Relaxed structures: P63mc InN(10-10) on Fm-3m NdN(100)

2 cells of InN(10-10) on 3 of NdN(100), with [1-210] along [011]; the film is strained by +2.8% and −4.7% in the plane and +0.8% along its normal. The learned potential PET-MAD placed the film on the substrate, for up to three pairs of terminations. DFT then relaxed up to 6 Å on each side of the interface, with the rest of the substrate held and the rest of the film rigid, and the same atoms of each slab alone.

The interface (32 In, 59 N and 27 Nd atoms), relaxed in r2SCAN+rVV10:
118
Lattice="3.6376 0 0 0 10.913 0 0 0 60.48" pbc="T T F"
Nd 0.002 0.001 7.362
Nd 0.002 3.639 7.362
Nd 0.002 7.277 7.362
N 1.816 1.813 7.48
N 1.816 5.45 7.48
N 1.816 9.088 7.48
N 3.636 0.002 9.856
N 3.636 3.64 9.856
N 3.636 7.277 9.856
Nd 1.82 1.819 9.958
Nd 1.82 5.456 9.958
Nd 1.82 9.094 9.958
Nd 0 0 12.619
N 1.819 1.819 12.619
Nd 0 3.638 12.619
N 1.819 5.457 12.619
Nd 0 7.275 12.619
N 1.819 9.094 12.619
N 0 0 15.191
Nd 1.819 1.819 15.191
N 0 3.638 15.191
Nd 1.819 5.457 15.191
N 0 7.275 15.191
Nd 1.819 9.094 15.191
Nd 0 0 17.763
N 1.819 1.819 17.763
Nd 0 3.638 17.763
N 1.819 5.457 17.763
Nd 0 7.275 17.763
N 1.819 9.094 17.763
N 0 0 20.335
Nd 1.819 1.819 20.335
N 0 3.638 20.335
Nd 1.819 5.457 20.335
N 0 7.275 20.335
Nd 1.819 9.094 20.335
Nd 0 0 22.907
N 1.819 1.819 22.907
Nd 0 3.638 22.907
N 1.819 5.457 22.907
Nd 0 7.275 22.907
N 1.819 9.094 22.907
Nd 1.818 1.744 25.391
N 0 3.693 25.429
Nd 1.818 5.488 25.511
N 0.001 10.893 25.532
Nd 1.818 9.103 25.65
N 0.002 7.288 25.717
N 1.82 1.912 27.689
Nd 3.635 3.546 27.8
N 1.816 5.268 28.007
N 1.813 9.159 28.146
Nd 0.002 0.224 28.176
Nd 0.004 7.26 28.283
In 1.807 4.743 30.248
N 1.794 0.806 30.337
N 1.8 6.883 30.448
In 1.805 9.554 30.404
N 3.624 3.857 31.138
In 3.613 1.601 31.242
N 3.622 9.245 31.457
In 3.619 7.136 31.613
N 3.618 1.185 33.4
In 3.62 4.296 33.358
In 3.62 9.944 33.461
N 3.619 6.441 33.587
In 1.799 1.67 34.446
N 1.801 3.815 34.415
N 1.801 9.285 34.445
In 1.8 7.119 34.49
N 1.8 1.086 36.53
In 1.8 4.387 36.524
N 1.8 6.542 36.53
In 1.8 9.843 36.524
In 3.618 1.659 37.542
N 3.619 3.815 37.536
In 3.618 7.116 37.542
N 3.619 9.271 37.536
N 3.619 1.086 39.619
In 3.619 4.387 39.614
N 3.619 6.542 39.619
In 3.619 9.843 39.614
In 1.8 1.659 40.631
N 1.8 3.815 40.625
In 1.8 7.116 40.631
N 1.8 9.271 40.625
N 1.8 1.086 42.709
In 1.8 4.387 42.703
N 1.8 6.542 42.709
In 1.8 9.843 42.703
In 3.618 1.659 43.72
N 3.619 3.815 43.715
In 3.618 7.116 43.72
N 3.619 9.271 43.715
N 3.619 1.086 45.798
In 3.619 4.387 45.792
N 3.619 6.542 45.798
In 3.619 9.843 45.792
In 1.8 1.659 46.809
N 1.8 3.815 46.804
In 1.8 7.116 46.809
N 1.8 9.271 46.804
N 1.801 1.077 48.886
In 1.803 4.376 48.889
N 1.801 6.533 48.886
In 1.803 9.832 48.889
In 3.62 1.674 49.841
In 3.62 7.13 49.841
N 3.622 3.82 49.892
N 3.622 9.277 49.892
N 3.623 1.058 51.959
In 3.623 4.372 52.031
N 3.623 6.514 51.959
In 3.623 9.829 52.031
In 1.803 1.809 52.72
In 1.803 7.266 52.72
N 1.804 3.838 52.969
N 1.804 9.294 52.969

The strained slab of P63mc InN(10-10) alone (32 In and 32 N atoms), relaxed in r2SCAN+rVV10:
64
Lattice="3.6376 0 0 0 10.913 0 0 0 35.84" pbc="T T F"
N 1.801 1.126 6.621
N 1.801 6.582 6.622
In 1.801 4.543 6.843
In 1.801 9.999 6.842
In 3.62 1.655 7.556
N 3.619 3.797 7.63
In 3.62 7.112 7.556
N 3.62 9.254 7.63
N 3.619 1.103 9.699
In 3.619 4.413 9.736
N 3.619 6.56 9.699
In 3.619 9.87 9.736
In 1.8 1.658 10.695
N 1.8 3.817 10.702
In 1.8 7.115 10.695
N 1.8 9.273 10.702
N 1.798 1.097 12.783
In 1.798 4.398 12.777
N 1.798 6.553 12.783
In 1.798 9.854 12.777
In 3.616 1.67 13.795
N 3.617 3.826 13.789
In 3.616 7.127 13.795
N 3.617 9.282 13.789
N 3.617 1.097 15.872
In 3.617 4.398 15.867
N 3.617 6.553 15.872
In 3.617 9.854 15.867
In 1.798 1.67 16.884
N 1.798 3.826 16.878
In 1.798 7.127 16.884
N 1.798 9.282 16.878
N 1.798 1.097 18.962
In 1.798 4.398 18.956
N 1.798 6.553 18.962
In 1.798 9.854 18.956
In 3.616 1.67 19.973
N 3.617 3.826 19.967
In 3.616 7.127 19.973
N 3.617 9.282 19.967
In 3.617 4.398 22.045
In 3.617 9.854 22.045
N 3.617 1.097 22.051
N 3.617 6.553 22.051
In 1.798 1.67 23.062
N 1.798 3.826 23.057
In 1.798 7.127 23.062
N 1.798 9.282 23.057
N 1.8 1.088 25.14
In 1.801 4.387 25.142
N 1.8 6.544 25.14
In 1.801 9.844 25.142
In 3.619 1.685 26.094
N 3.62 3.832 26.145
In 3.619 7.141 26.094
N 3.62 9.288 26.145
N 3.621 1.069 28.212
N 3.621 6.526 28.212
In 3.622 4.383 28.284
In 3.622 9.84 28.284
In 1.801 1.821 28.973
In 1.801 7.277 28.973
N 1.802 3.849 29.222
N 1.802 9.305 29.222
